Relaxed crystal structures

BaCaNI (R-3m), relaxed in r2SCAN+rVV10:
{"group": "R-3m", "cell": {"a": 3.959, "c": 46.831}, "sites": [["Ba", "6c", 0, 0, 0.1073], ["Ca", "6c", 0, 0, 0.3839], ["N", "6c", 0, 0, 0.258], ["I", "3a", 0, 0, 0], ["I", "3b", 0, 0, 0.5]]}

RaSrNI (R-3m), relaxed in r2SCAN+rVV10:
{"group": "R-3m", "cell": {"a": 4.119, "c": 49.081}, "sites": [["Ra", "6c", 0, 0, 0.1086], ["Sr", "6c", 0, 0, 0.3842], ["N", "6c", 0, 0, 0.2566], ["I", "3a", 0, 0, 0], ["I", "3b", 0, 0, 0.5]]}

RaSrNBr (R-3m), relaxed in r2SCAN+rVV10:
{"group": "R-3m", "cell": {"a": 4.046, "c": 46.613}, "sites": [["Ra", "6c", 0, 0, 0.1102], ["Sr", "6c", 0, 0, 0.3819], ["N", "6c", 0, 0, 0.2572], ["Br", "3a", 0, 0, 0], ["Br", "3b", 0, 0, 0.5]]}

BaSrNBr (R-3m), relaxed in r2SCAN+rVV10:
{"group": "R-3m", "cell": {"a": 4.002, "c": 45.58}, "sites": [["Ba", "6c", 0, 0, 0.1114], ["Sr", "6c", 0, 0, 0.3834], ["N", "6c", 0, 0, 0.2547], ["Br", "3a", 0, 0, 0], ["Br", "3b", 0, 0, 0.5]]}

Ca2NBr (R-3m), relaxed in r2SCAN+rVV10:
{"group": "R-3m", "cell": {"a": 3.687, "c": 20.461}, "sites": [["Ca", "6c", 0, 0, 0.2742], ["N", "3a", 0, 0, 0], ["Br", "3b", 0, 0, 0.5]]}
